Relaxed point defects in Sn2Br2Te (R-3m)

Each is one defect in a periodic cell, named by the atoms that it adds and removes. Nearby atoms may have rearranged, and its site needn't be the most stable one. Unless it was free, the lattice is the bulk crystal's, which may come from another functional.

One interstitial H atom (Br20HSn20Te10, charge +1), relaxed in r2SCAN+rVV10:
51
Lattice="-10.9728 3.8011 0 -4.3891 -5.0681 -9.9071 -6.5837 -6.3352 9.9071" pbc="T T T"
Te -4.392 -5.07 -9.888
Sn -13.188 -2.533 -7.982
Sn -8.885 -2.449 -8.007
Br -15.381 -3.852 -6.375
Br -10.974 -3.781 -6.387
Br -13.154 0.03 -6.394
Br -6.527 -3.831 -6.197
H -5.485 -4.44 -4.922
Br -15.465 -1.216 -3.731
Br -17.583 -5.065 -3.468
Br -13.141 -5.055 -3.497
Br -8.791 -5.096 -3.472
Br -10.97 -1.285 -3.472
Br -6.56 -1.218 -3.488
Sn -10.994 -6.362 -1.888
Sn -19.797 -6.345 -1.92
Sn -15.352 -6.332 -1.891
Sn -8.753 -2.534 -1.884
Sn -10.964 1.269 -1.891
Sn -6.656 -6.373 -1.844
Sn -13.062 -2.615 -1.845
Sn -4.397 -2.427 -1.827
Te -13.178 -7.6 0.028
Te -8.784 -7.602 0.024
Te -15.358 -3.798 0.015
Te -10.993 -3.803 -0.02
Te -6.585 -3.798 0.03
Te -13.17 -0.006 0.022
Te -8.779 0.002 0.019
Te -4.389 0.007 0.025
Te -17.545 -7.593 0.057
Sn -10.932 -8.839 1.902
Sn -13.185 -5.065 1.932
Sn -17.545 -5.042 1.932
Sn -2.19 -1.359 1.884
Sn -15.351 -1.265 1.925
Sn -10.975 -1.26 1.938
Sn -6.595 -1.27 1.937
Sn -8.732 -5.058 1.976
Br -15.389 -6.35 3.544
Br -10.959 -6.331 3.512
Br -13.16 -2.531 3.53
Br -8.785 -2.546 3.548
Br -4.374 -2.548 3.521
Br -6.639 -6.301 3.554
Br -8.805 -7.58 6.432
Br -15.362 -3.789 6.403
Br -10.978 -3.797 6.422
Br -6.544 -3.83 6.399
Sn -13.167 -5.066 8.011
Sn -8.786 -5.066 8.023

One interstitial H atom (Br20HSn20Te10, charge -1), loosely relaxed in r2SCAN+rVV10:
51
Lattice="-10.9728 3.8011 0 -4.3891 -5.0681 -9.9071 -6.5837 -6.3352 9.9071" pbc="T T T"
Te -4.386 -5.037 -9.836
Sn -8.814 -2.659 -8.145
Sn -13.167 -2.585 -8.007
Br -15.383 -3.853 -6.442
Br -11.015 -3.859 -6.4
Br -6.789 -3.976 -6.304
Br -12.936 -0.115 -6.281
H -4.386 -2.533 -4.993
Br -6.842 -1.15 -3.663
Br -15.35 -1.527 -3.632
Br -17.593 -5.1 -3.457
Br -13.155 -5.111 -3.489
Br -8.886 -5.1 -3.456
Br -10.941 -1.315 -3.469
Sn -4.382 -2.542 -3.056
Sn -19.745 -6.301 -1.879
Sn -8.837 -2.576 -1.861
Sn -13.106 -2.547 -1.92
Sn -15.266 -6.371 -1.814
Sn -10.982 -6.399 -1.817
Sn -6.719 -6.424 -1.767
Sn -10.934 1.374 -1.767
Te -6.531 -3.767 -0.078
Te -13.177 0.011 -0.101
Te -4.382 -0.044 -0.072
Te -17.571 -7.609 0.008
Te -15.357 -3.78 -0.01
Te -10.979 -3.818 0.01
Te -8.752 -0.002 -0.007
Te -13.151 -7.615 0.111
Te -8.827 -7.63 0.081
Sn -8.631 -4.967 1.776
Sn -2.215 -1.311 1.773
Sn -15.346 -1.205 1.829
Sn -11.074 -1.224 1.813
Sn -13.228 -5.053 1.921
Sn -17.492 -5.033 1.866
Sn -6.584 -1.304 1.899
Sn -10.983 -8.845 2.908
Br -15.4 -6.269 3.472
Br -6.46 -6.296 3.453
Br -4.395 -2.566 3.508
Br -13.18 -2.493 3.499
Br -8.698 -2.518 3.474
Br -11.014 -6.091 3.613
Br -8.542 -7.413 6.269
Br -6.559 -3.772 6.416
Br -15.314 -3.744 6.413
Br -10.938 -3.75 6.44
Sn -13.162 -5.022 8.009
Sn -8.752 -5.027 8.14
